Relaxed structures: Fm-3m TiN(100) on P-62m CaAgP(10-10)

10 cells of TiN(100) on 3 of CaAgP(10-10), with [001] along [0001]; the film is strained by −0.7% and −1.4% in the plane and +0.6% along its normal. The learned potential PET-MAD placed the film on the substrate, for up to three pairs of terminations. DFT then relaxed up to 6 Å on each side of the interface, with the rest of the substrate held and the rest of the film rigid, and the same atoms of each slab alone.

The interface (36 Ag, 36 Ca, 60 N, 36 P and 60 Ti atoms), relaxed in r2SCAN+rVV10:
228
Lattice="4.1728 0 0 0 21.012 0 0 0 50.4" pbc="T T F"
P 0.003 0.016 7.423
Ca 4.172 2.828 7.431
P 0.003 7.02 7.423
Ca 4.172 9.832 7.431
P 0.003 14.024 7.423
Ca 4.172 16.836 7.431
Ag 2.088 5.462 7.572
Ag 2.088 12.466 7.572
Ag 2.088 19.47 7.572
Ag 2.083 0.912 8.898
Ag 2.083 7.916 8.898
Ag 2.083 14.92 8.898
P 2.087 3.493 9.302
P 2.087 10.497 9.302
P 2.087 17.501 9.302
Ca 4.172 5.591 9.906
Ca 4.172 12.595 9.906
Ca 4.172 19.599 9.906
Ca 4.172 2.028 10.933
Ca 4.172 9.032 10.933
Ca 4.172 16.036 10.933
P 2.086 -0.001 11.443
P 2.086 7.003 11.443
P 2.086 14.007 11.443
Ag 2.086 4.381 11.912
Ag 2.086 11.385 11.912
Ag 2.086 18.389 11.912
Ag 2.086 1.744 13.435
P 0 3.502 13.435
Ca 0 6.391 13.435
Ag 2.086 8.747 13.435
P 0 10.506 13.435
Ca 0 13.395 13.435
Ag 2.086 15.751 13.435
P 0 17.51 13.435
Ca 0 20.399 13.435
Ag 2.086 4.381 14.958
Ag 2.086 11.385 14.958
Ag 2.086 18.389 14.958
P 2.086 0 15.457
P 2.086 7.004 15.457
P 2.086 14.008 15.457
Ca 0 2.057 15.938
Ca 0 9.061 15.938
Ca 0 16.065 15.938
Ca 0 5.559 16.999
Ca 0 12.563 16.999
Ca 0 19.567 16.999
P 2.086 3.502 17.479
P 2.086 10.506 17.479
P 2.086 17.51 17.479
Ag 2.086 0.879 17.978
Ag 2.086 7.883 17.978
Ag 2.086 14.887 17.978
P 0 0 19.501
Ca 0 2.889 19.501
Ag 2.086 5.245 19.501
P 0 7.004 19.501
Ca 0 9.893 19.501
Ag 2.086 12.249 19.501
P 0 14.008 19.501
Ca 0 16.897 19.501
Ag 2.086 19.253 19.501
Ag 2.086 0.879 21.024
Ag 2.086 7.883 21.024
Ag 2.086 14.887 21.024
P 2.086 3.502 21.523
P 2.086 10.506 21.523
P 2.086 17.51 21.523
Ca 0 5.559 22.003
Ca 0 12.563 22.003
Ca 0 19.567 22.003
Ca 0 2.057 23.064
Ca 0 9.061 23.064
Ca 0 16.065 23.064
P 2.086 0 23.545
P 2.086 7.004 23.545
P 2.086 14.008 23.545
Ag 2.086 4.381 24.044
Ag 2.086 11.385 24.044
Ag 2.086 18.389 24.044
Ca 0.002 6.373 25.53
Ag 2.088 8.757 25.518
P 0.002 10.517 25.517
Ag 2.1 1.706 25.578
P 0.009 3.471 25.568
Ca 0.002 13.402 25.577
Ag 2.088 15.76 25.575
P 0.003 17.5 25.57
Ca 0.01 20.361 25.62
Ag 2.099 4.381 27.029
Ag 2.091 11.397 27.062
Ag 2.096 18.358 27.159
P 2.087 6.966 27.484
P 2.091 13.949 27.562
P 2.11 20.958 27.669
Ca 0.005 9.12 27.982
Ca 0.03 2.05 28.089
Ca 0.003 16.066 28.13
Ca 0.003 5.591 29.163
Ca 0.009 12.363 29.269
Ca 0.034 19.505 29.406
P 2.117 3.504 29.518
P 2.097 10.486 29.525
P 2.093 17.463 29.619
Ag 2.095 7.969 29.782
Ag 2.072 14.692 29.934
Ag 2.132 0.895 29.996
Ti 2.189 3.151 31.95
N 2.188 0.995 32.224
Ti 2.187 11.425 32.217
N 0.1 11.498 32.205
N 2.196 13.622 32.166
N 0.1 19.861 32.166
Ti 0.098 1.016 32.337
N 0.101 3.092 32.296
N 0.11 7.24 32.263
Ti 0.111 9.359 32.335
N 0.106 15.724 32.341
N 2.198 5.17 32.361
Ti 2.2 7.248 32.399
N 2.198 9.361 32.36
Ti 0.105 13.644 32.363
Ti 2.197 15.782 32.411
Ti 0.112 17.763 32.397
N 2.198 17.794 32.443
Ti 2.187 19.817 32.358
Ti 0.112 5.154 32.479
N 0.104 0.977 34.345
N 2.193 11.486 34.346
Ti 2.19 1.019 34.421
Ti 0.106 3.053 34.431
N 2.192 3.07 34.39
N 0.109 5.166 34.435
N 2.196 7.271 34.406
N 0.109 9.383 34.371
Ti 2.195 9.392 34.425
Ti 0.105 11.494 34.386
N 0.107 13.585 34.355
Ti 2.193 13.569 34.419
N 2.194 15.682 34.429
N 0.108 17.795 34.421
Ti 0.105 19.902 34.41
N 2.192 19.907 34.374
Ti 2.196 5.139 34.484
Ti 0.111 7.278 34.466
Ti 0.108 15.678 34.469
Ti 2.195 17.803 34.5
Ti 0.107 0.979 36.483
N 2.193 0.98 36.544
Ti 2.193 3.077 36.55
Ti 0.108 5.169 36.52
Ti 2.194 7.275 36.521
Ti 0.109 9.382 36.504
N 0.108 11.476 36.544
Ti 2.194 11.475 36.492
Ti 0.107 13.574 36.493
N 2.194 13.575 36.545
Ti 2.194 15.683 36.522
Ti 0.108 17.791 36.533
Ti 2.192 19.891 36.496
N 0.107 3.072 36.565
N 2.195 5.171 36.585
N 0.108 7.279 36.575
N 2.195 9.378 36.563
N 0.108 15.683 36.582
N 2.195 17.785 36.594
N 0.107 19.892 36.553
N 0.108 0.973 38.651
Ti 2.193 0.974 38.684
Ti 0.107 3.075 38.684
N 2.194 3.074 38.651
N 0.108 5.176 38.651
Ti 2.193 5.177 38.684
Ti 0.107 7.278 38.684
N 2.194 7.277 38.651
N 0.108 9.378 38.651
Ti 2.193 9.379 38.684
Ti 0.107 11.48 38.684
N 2.194 11.479 38.651
N 0.108 13.58 38.651
Ti 2.193 13.581 38.684
Ti 0.107 15.683 38.684
N 2.194 15.681 38.651
N 0.108 17.783 38.651
Ti 2.193 17.784 38.684
Ti 0.107 19.885 38.684
N 2.194 19.884 38.651
Ti 0.105 0.971 40.768
N 2.193 0.971 40.79
N 0.106 3.072 40.79
Ti 2.191 3.073 40.768
Ti 0.105 5.174 40.768
N 2.193 5.174 40.79
N 0.106 7.275 40.79
Ti 2.191 7.275 40.768
Ti 0.105 9.376 40.768
N 2.193 9.376 40.79
N 0.106 11.477 40.79
Ti 2.191 11.477 40.768
Ti 0.105 13.579 40.768
N 2.193 13.579 40.79
N 0.106 15.68 40.79
Ti 2.191 15.68 40.768
Ti 0.105 17.781 40.768
N 2.193 17.781 40.79
N 0.106 19.882 40.79
Ti 2.191 19.882 40.768
Ti 2.193 0.971 42.781
Ti 0.107 3.072 42.781
Ti 2.193 5.173 42.781
Ti 0.107 7.274 42.781
Ti 2.193 9.376 42.781
Ti 0.107 11.477 42.781
Ti 2.193 13.578 42.781
Ti 0.107 15.679 42.781
Ti 2.193 17.78 42.781
Ti 0.107 19.882 42.781
N 0.107 0.973 42.977
N 2.194 3.075 42.977
N 0.107 5.176 42.977
N 2.194 7.277 42.977
N 0.107 9.378 42.977
N 2.194 11.479 42.977
N 0.107 13.581 42.977
N 2.194 15.682 42.977
N 0.107 17.783 42.977
N 2.194 19.884 42.977

The strained slab of Fm-3m TiN(100) alone (60 N and 60 Ti atoms), relaxed in r2SCAN+rVV10:
120
Lattice="4.1728 0 0 0 21.012 0 0 0 24" pbc="T T F"
N 2.204 0.939 6.646
N 0.118 3.04 6.646
N 2.205 5.141 6.646
N 0.118 7.243 6.646
N 2.205 9.344 6.646
N 0.118 11.445 6.646
N 2.205 13.546 6.646
N 0.118 15.647 6.646
N 2.205 17.749 6.646
N 0.118 19.85 6.646
Ti 0.118 0.939 6.822
Ti 2.204 3.04 6.822
Ti 0.118 5.141 6.822
Ti 2.205 7.243 6.822
Ti 0.118 9.344 6.822
Ti 2.205 11.445 6.822
Ti 0.118 13.546 6.822
Ti 2.204 15.647 6.822
Ti 0.118 17.749 6.822
Ti 2.204 19.85 6.822
N 0.118 0.939 8.805
N 2.205 3.04 8.805
N 0.118 5.142 8.805
N 2.205 7.243 8.805
N 0.118 9.344 8.805
N 2.205 11.445 8.805
N 0.118 13.546 8.805
N 2.205 15.648 8.805
N 0.118 17.749 8.805
N 2.205 19.85 8.805
Ti 2.205 0.939 8.854
Ti 0.118 3.041 8.854
Ti 2.205 5.142 8.854
Ti 0.118 7.243 8.854
Ti 2.205 9.344 8.854
Ti 0.118 11.445 8.854
Ti 2.205 13.546 8.854
Ti 0.118 15.648 8.854
Ti 2.205 17.749 8.854
Ti 0.118 19.85 8.854
Ti 0.119 0.939 10.905
Ti 2.205 3.04 10.905
Ti 0.119 5.141 10.905
Ti 2.205 7.243 10.905
Ti 0.118 9.344 10.905
Ti 2.205 11.445 10.905
Ti 0.119 13.546 10.905
Ti 2.205 15.648 10.905
Ti 0.119 17.749 10.905
Ti 2.205 19.85 10.905
N 2.205 0.939 10.969
N 0.119 3.041 10.969
N 2.205 5.142 10.969
N 0.118 7.243 10.969
N 2.205 9.344 10.969
N 0.119 11.445 10.969
N 2.205 13.546 10.969
N 0.119 15.648 10.969
N 2.205 17.749 10.969
N 0.119 19.85 10.969
N 0.119 0.939 13.048
N 2.206 3.04 13.048
N 0.119 5.142 13.048
N 2.206 7.243 13.048
N 0.119 9.344 13.048
N 2.206 11.445 13.048
N 0.119 13.546 13.048
N 2.206 15.648 13.048
N 0.119 17.749 13.048
N 2.206 19.85 13.048
Ti 2.204 0.94 13.081
Ti 0.118 3.042 13.081
Ti 2.204 5.143 13.081
Ti 0.118 7.244 13.081
Ti 2.204 9.345 13.081
Ti 0.118 11.446 13.081
Ti 2.204 13.547 13.081
Ti 0.118 15.649 13.081
Ti 2.204 17.75 13.081
Ti 0.118 19.851 13.081
Ti 0.116 0.938 15.165
N 2.204 0.937 15.186
N 0.118 3.039 15.186
Ti 2.203 3.039 15.165
Ti 0.116 5.14 15.165
N 2.204 5.14 15.186
N 0.118 7.241 15.186
Ti 2.203 7.241 15.165
Ti 0.116 9.342 15.165
N 2.204 9.342 15.186
N 0.118 11.443 15.186
Ti 2.203 11.444 15.165
Ti 0.116 13.545 15.165
N 2.204 13.545 15.186
N 0.118 15.646 15.186
Ti 2.203 15.646 15.165
Ti 0.116 17.747 15.165
N 2.204 17.747 15.186
N 0.118 19.848 15.186
Ti 2.203 19.848 15.165
Ti 2.204 0.937 17.178
Ti 0.118 3.038 17.178
Ti 2.204 5.139 17.178
Ti 0.118 7.24 17.178
Ti 2.204 9.342 17.178
Ti 0.118 11.443 17.178
Ti 2.204 13.544 17.178
Ti 0.118 15.645 17.178
Ti 2.204 17.747 17.178
Ti 0.118 19.848 17.178
N 0.119 0.939 17.373
N 2.205 3.041 17.373
N 0.119 5.142 17.373
N 2.205 7.243 17.373
N 0.119 9.344 17.373
N 2.205 11.445 17.373
N 0.119 13.547 17.373
N 2.205 15.648 17.373
N 0.119 17.749 17.373
N 2.205 19.85 17.373

The interface (36 Ag, 36 Ca, 60 N, 36 P and 60 Ti atoms), relaxed in r2SCAN+rVV10:
228
Lattice="4.1728 0 0 0 21.012 0 0 0 50.4" pbc="T T F"
Ag 2.085 1.207 7.346
Ag 2.085 8.211 7.346
Ag 2.085 15.215 7.346
P 2.087 3.642 7.612
P 2.087 10.646 7.612
P 2.087 17.65 7.612
Ca 0.001 5.488 7.871
Ca 0.001 12.492 7.871
Ca 0.001 19.496 7.871
Ca 4.171 2.212 9.155
Ca 4.171 9.216 9.155
Ca 4.171 16.22 9.155
P 2.086 6.979 9.556
P 2.086 13.983 9.556
P 2.086 20.987 9.556
Ag 2.081 4.417 10.103
Ag 2.081 11.421 10.103
Ag 2.081 18.425 10.103
Ag 2.087 1.753 11.603
Ca 4.172 6.405 11.572
Ag 2.087 8.757 11.603
Ca 4.172 13.409 11.572
Ag 2.087 15.761 11.603
Ca 4.172 20.413 11.572
P 0.002 3.528 11.669
P 0.002 10.532 11.669
P 0.002 17.536 11.669
Ag 2.086 4.381 13.115
Ag 2.086 11.385 13.115
Ag 2.086 18.389 13.115
P 2.086 0 13.614
P 2.086 7.004 13.614
P 2.086 14.008 13.614
Ca 0 2.057 14.094
Ca 0 9.061 14.094
Ca 0 16.065 14.094
Ca 0 5.559 15.155
Ca 0 12.563 15.155
Ca 0 19.567 15.155
P 2.086 3.502 15.635
P 2.086 10.506 15.635
P 2.086 17.51 15.635
Ag 2.086 0.879 16.134
Ag 2.086 7.883 16.134
Ag 2.086 14.887 16.134
P 0 0 17.657
Ca 0 2.889 17.657
Ag 2.086 5.245 17.657
P 0 7.004 17.657
Ca 0 9.893 17.657
Ag 2.086 12.249 17.657
P 0 14.008 17.657
Ca 0 16.897 17.657
Ag 2.086 19.253 17.657
Ag 2.086 0.879 19.18
Ag 2.086 7.883 19.18
Ag 2.086 14.887 19.18
P 2.086 3.502 19.679
P 2.086 10.506 19.679
P 2.086 17.51 19.679
Ca 0 5.559 20.16
Ca 0 12.563 20.16
Ca 0 19.567 20.16
Ca 0 2.057 21.221
Ca 0 9.061 21.221
Ca 0 16.065 21.221
P 2.086 0 21.701
P 2.086 7.004 21.701
P 2.086 14.008 21.701
Ag 2.086 4.381 22.2
Ag 2.086 11.385 22.2
Ag 2.086 18.389 22.2
Ag 2.086 1.744 23.723
P 0 3.502 23.723
Ca 0 6.391 23.723
Ag 2.086 8.747 23.723
P 0 10.506 23.723
Ca 0 13.395 23.723
Ag 2.086 15.751 23.723
P 0 17.51 23.723
Ca 0 20.399 23.723
Ag 2.082 4.359 25.202
Ag 2.084 18.371 25.211
Ag 2.089 11.394 25.262
P 2.087 7.011 25.726
P 2.087 13.991 25.742
P 2.079 20.997 25.7
Ca 4.157 1.997 26.199
Ca 0.005 9.065 26.242
Ca 0.002 16.037 26.241
Ca 4.168 5.527 27.187
Ca 4.164 19.549 27.211
Ca 0.003 12.591 27.349
P 2.058 3.432 27.741
P 2.087 17.518 27.772
P 2.096 10.484 27.904
Ag 2.053 0.843 28.273
Ag 2.096 7.867 28.274
Ag 2.098 14.961 28.267
Ag 2.087 5.332 29.531
Ca 4.109 2.901 29.661
P 0.007 6.842 29.681
Ag 2.074 12.475 29.68
P 0.002 14.196 29.749
Ca 0.012 17.072 29.737
Ag 2.079 19.372 29.684
P 4.152 20.971 29.663
Ca 0.02 9.67 29.808
N 0.092 17.561 32.22
N 2.212 2.861 32.318
Ti 0.101 7.039 32.281
N 0.1 9.199 32.274
N 2.193 11.281 32.325
N 0.108 4.937 32.404
N 2.184 7.074 32.421
Ti 0.098 15.362 32.431
N 2.182 15.455 32.392
Ti 2.178 17.588 32.445
N 2.186 19.717 32.39
Ti 0.102 19.776 32.351
N 0.122 0.817 32.511
Ti 2.205 0.786 32.516
Ti 2.195 4.976 32.48
Ti 2.184 9.141 32.525
N 0.107 13.343 32.523
Ti 2.194 13.38 32.513
Ti 0.123 2.867 32.64
Ti 0.106 11.333 32.563
N 2.185 17.582 34.439
N 2.197 0.767 34.527
N 2.193 4.973 34.494
N 0.103 7.073 34.48
Ti 2.189 7.061 34.544
Ti 0.101 9.15 34.53
N 2.188 9.159 34.49
N 0.104 11.269 34.529
N 2.19 13.377 34.53
N 0.1 15.482 34.497
Ti 2.187 15.502 34.538
Ti 0.099 17.577 34.493
N 0.103 19.671 34.467
Ti 2.189 19.659 34.523
Ti 0.111 0.751 34.586
N 0.112 2.877 34.564
Ti 2.2 2.883 34.6
Ti 0.107 5.005 34.563
Ti 2.19 11.26 34.572
Ti 0.104 13.386 34.594
Ti 2.193 0.758 36.631
Ti 0.106 2.867 36.638
Ti 2.191 4.981 36.623
Ti 0.104 7.071 36.633
Ti 2.189 9.166 36.605
Ti 0.103 11.27 36.62
Ti 2.191 13.376 36.635
Ti 0.102 15.476 36.611
N 0.102 17.578 36.647
Ti 2.189 17.579 36.59
Ti 0.104 19.68 36.611
N 0.106 0.763 36.696
N 2.193 2.868 36.692
N 0.105 4.975 36.683
N 2.191 7.072 36.672
N 0.103 9.168 36.665
N 2.19 11.272 36.68
N 0.104 13.375 36.698
N 2.189 15.476 36.672
N 2.19 19.676 36.665
Ti 0.103 0.767 38.792
N 2.191 0.766 38.759
N 0.104 2.867 38.759
Ti 2.19 2.868 38.792
Ti 0.103 4.97 38.792
N 2.191 4.968 38.759
N 0.104 7.07 38.759
Ti 2.19 7.071 38.792
Ti 0.103 9.172 38.792
N 2.191 9.171 38.759
N 0.104 11.272 38.759
Ti 2.19 11.273 38.792
Ti 0.103 13.374 38.792
N 2.191 13.373 38.759
N 0.104 15.475 38.759
Ti 2.19 15.476 38.792
Ti 0.103 17.577 38.792
N 2.191 17.576 38.759
N 0.104 19.677 38.759
Ti 2.19 19.678 38.792
N 0.103 0.764 40.898
Ti 2.188 0.764 40.877
Ti 0.101 2.866 40.877
N 2.189 2.865 40.898
N 0.103 4.967 40.898
Ti 2.188 4.967 40.877
Ti 0.101 7.068 40.877
N 2.189 7.068 40.898
N 0.103 9.169 40.898
Ti 2.188 9.169 40.877
Ti 0.101 11.27 40.877
N 2.189 11.27 40.898
N 0.103 13.371 40.898
Ti 2.188 13.372 40.877
Ti 0.101 15.473 40.877
N 2.189 15.473 40.898
N 0.103 17.574 40.898
Ti 2.188 17.574 40.877
Ti 0.101 19.675 40.877
N 2.189 19.675 40.898
Ti 0.103 0.764 42.889
Ti 2.19 2.865 42.889
Ti 0.103 4.966 42.889
Ti 2.19 7.067 42.889
Ti 0.103 9.169 42.889
Ti 2.19 11.27 42.889
Ti 0.103 13.371 42.889
Ti 2.19 15.472 42.889
Ti 0.103 17.573 42.889
Ti 2.19 19.675 42.889
N 2.19 0.766 43.085
N 0.104 2.868 43.085
N 2.19 4.969 43.085
N 0.104 7.07 43.085
N 2.19 9.171 43.085
N 0.104 11.272 43.085
N 2.19 13.374 43.085
N 0.104 15.475 43.085
N 2.19 17.576 43.085
N 0.104 19.677 43.085

The interface (36 Ag, 36 Ca, 60 N, 36 P and 60 Ti atoms), relaxed in r2SCAN+rVV10:
228
Lattice="4.1728 0 0 0 21.012 0 0 0 50.4" pbc="T T F"
Ca 4.171 1.841 7.154
Ca 4.171 8.845 7.154
Ca 4.171 15.849 7.154
P 2.083 0.095 7.606
P 2.083 7.099 7.606
P 2.083 14.103 7.606
Ag 2.081 4.626 8.241
Ag 2.081 11.63 8.241
Ag 2.081 18.634 8.241
P 0 3.505 9.532
P 0 10.509 9.532
P 0 17.513 9.532
Ag 2.085 1.779 9.629
Ca 4.17 6.436 9.562
Ag 2.085 8.783 9.629
Ca 4.17 13.44 9.562
Ag 2.085 15.787 9.629
Ca 4.17 20.444 9.562
Ag 2.085 4.391 11.144
Ag 2.085 11.395 11.144
Ag 2.085 18.399 11.144
P 2.085 0.011 11.647
P 2.085 7.015 11.647
P 2.085 14.019 11.647
Ca 0 2.057 12.094
Ca 0 9.061 12.094
Ca 0 16.065 12.094
Ca 0 5.559 13.156
Ca 0 12.563 13.156
Ca 0 19.567 13.156
P 2.086 3.502 13.636
P 2.086 10.506 13.636
P 2.086 17.51 13.636
Ag 2.086 0.879 14.135
Ag 2.086 7.883 14.135
Ag 2.086 14.887 14.135
P 0 0 15.658
Ca 0 2.889 15.658
Ag 2.086 5.245 15.658
P 0 7.004 15.658
Ca 0 9.893 15.658
Ag 2.086 12.249 15.658
P 0 14.008 15.658
Ca 0 16.897 15.658
Ag 2.086 19.253 15.658
Ag 2.086 0.879 17.181
Ag 2.086 7.883 17.181
Ag 2.086 14.887 17.181
P 2.086 3.502 17.68
P 2.086 10.506 17.68
P 2.086 17.51 17.68
Ca 0 5.559 18.16
Ca 0 12.563 18.16
Ca 0 19.567 18.16
Ca 0 2.057 19.221
Ca 0 9.061 19.221
Ca 0 16.065 19.221
P 2.086 0 19.702
P 2.086 7.004 19.702
P 2.086 14.008 19.702
Ag 2.086 4.381 20.2
Ag 2.086 11.385 20.2
Ag 2.086 18.389 20.2
Ag 2.086 1.744 21.723
P 0 3.502 21.723
Ca 0 6.391 21.723
Ag 2.086 8.747 21.723
P 0 10.506 21.723
Ca 0 13.395 21.723
Ag 2.086 15.751 21.723
P 0 17.51 21.723
Ca 0 20.399 21.723
Ag 2.086 4.381 23.246
Ag 2.086 11.385 23.246
Ag 2.086 18.389 23.246
P 2.086 0 23.745
P 2.086 7.004 23.745
P 2.086 14.008 23.745
Ca 0 2.057 24.226
Ca 0 9.061 24.226
Ca 0 16.065 24.226
Ca 0.006 5.545 25.248
Ca 0.007 12.554 25.329
Ca 0.004 19.551 25.25
P 2.092 17.502 25.746
P 2.094 3.498 25.764
P 2.097 10.505 25.783
Ag 2.091 0.891 26.196
Ag 2.098 7.889 26.249
Ag 2.091 14.876 26.273
P 0.008 0.048 27.706
Ag 2.104 5.327 27.717
P 0.015 6.998 27.685
Ag 2.099 19.308 27.693
Ca 0.019 2.927 27.813
Ag 2.108 12.258 27.795
Ca 0.011 16.941 27.826
Ca 0.029 9.793 27.855
P 0.016 14.045 27.89
Ag 2.094 1.023 29.14
Ag 2.103 15.148 29.249
Ag 2.136 7.918 29.631
P 2.123 3.454 29.804
P 2.127 10.505 29.797
P 2.104 17.728 29.78
Ca 0.032 5.733 30.12
Ca 0.037 19.555 30.074
Ca 0.028 12.251 30.158
Ti 2.224 2.787 32.169
N 2.233 0.64 32.526
N 0.138 6.857 32.505
N 0.134 11.152 32.543
N 2.241 13.234 32.517
N 0.138 19.516 32.505
N 0.144 2.722 32.59
Ti 2.221 6.936 32.626
Ti 0.14 8.998 32.625
N 2.226 9.002 32.619
Ti 2.217 11.066 32.566
N 0.152 15.322 32.6
Ti 0.146 0.688 32.7
N 2.239 4.798 32.658
Ti 2.239 15.343 32.723
Ti 0.154 17.37 32.705
N 2.239 17.393 32.717
Ti 2.221 19.44 32.685
Ti 0.153 4.745 32.827
Ti 0.155 13.287 32.819
N 0.147 0.613 34.682
Ti 2.233 0.649 34.715
N 2.234 2.705 34.734
Ti 0.144 6.908 34.735
N 2.231 6.906 34.684
N 0.143 9.01 34.665
Ti 2.229 9.017 34.725
Ti 0.143 11.112 34.718
N 2.23 11.107 34.681
N 0.15 13.219 34.747
N 2.237 15.312 34.728
N 0.15 17.425 34.723
Ti 0.145 19.528 34.712
N 2.232 19.537 34.697
Ti 0.147 2.696 34.759
N 0.148 4.802 34.763
Ti 2.236 4.781 34.776
Ti 2.236 13.188 34.77
Ti 0.151 15.329 34.789
Ti 2.237 17.429 34.793
Ti 0.148 0.616 36.799
Ti 0.148 4.806 36.827
Ti 2.233 6.917 36.811
Ti 0.147 9.008 36.811
Ti 2.233 11.104 36.812
Ti 0.148 13.209 36.822
Ti 2.236 15.315 36.834
Ti 0.149 17.422 36.833
Ti 2.234 19.527 36.803
N 2.234 0.614 36.859
N 0.148 2.709 36.879
Ti 2.234 2.707 36.869
N 2.234 4.809 36.888
N 0.147 6.913 36.868
N 2.233 9.011 36.864
N 0.147 11.104 36.866
N 2.235 13.209 36.879
N 0.15 15.318 36.894
N 2.236 17.42 36.896
N 0.148 19.523 36.862
N 0.148 0.607 38.962
Ti 2.234 0.608 38.995
Ti 0.147 2.709 38.995
N 2.235 2.708 38.962
N 0.148 4.809 38.962
Ti 2.234 4.81 38.995
Ti 0.147 6.911 38.995
N 2.235 6.91 38.962
N 0.148 9.011 38.962
Ti 2.234 9.013 38.995
Ti 0.147 11.114 38.995
N 2.235 11.113 38.962
N 0.148 13.214 38.962
Ti 2.234 13.215 38.995
Ti 0.147 15.316 38.995
N 2.235 15.315 38.962
N 0.148 17.416 38.962
Ti 2.234 17.417 38.995
Ti 0.147 19.518 38.995
N 2.235 19.517 38.962
Ti 0.145 0.605 41.079
N 2.233 0.605 41.101
N 0.147 2.706 41.101
Ti 2.232 2.706 41.079
Ti 0.145 4.807 41.079
N 2.233 4.807 41.101
N 0.147 6.908 41.101
Ti 2.232 6.909 41.079
Ti 0.145 9.01 41.079
N 2.233 9.01 41.101
N 0.147 11.111 41.101
Ti 2.232 11.111 41.079
Ti 0.145 13.212 41.079
N 2.233 13.212 41.101
N 0.147 15.313 41.101
Ti 2.232 15.313 41.079
Ti 0.145 17.415 41.079
N 2.233 17.414 41.101
N 0.147 19.516 41.101
Ti 2.232 19.516 41.079
Ti 2.234 0.604 43.092
Ti 0.147 2.706 43.092
Ti 2.234 4.807 43.092
Ti 0.147 6.908 43.092
Ti 2.234 9.009 43.092
Ti 0.147 11.11 43.092
Ti 2.234 13.212 43.092
Ti 0.147 15.313 43.092
Ti 2.234 17.414 43.092
Ti 0.147 19.515 43.092
N 0.148 0.607 43.287
N 2.234 2.708 43.287
N 0.148 4.809 43.287
N 2.234 6.91 43.287
N 0.148 9.012 43.287
N 2.234 11.113 43.287
N 0.148 13.214 43.287
N 2.234 15.315 43.287
N 0.148 17.416 43.287
N 2.234 19.518 43.287
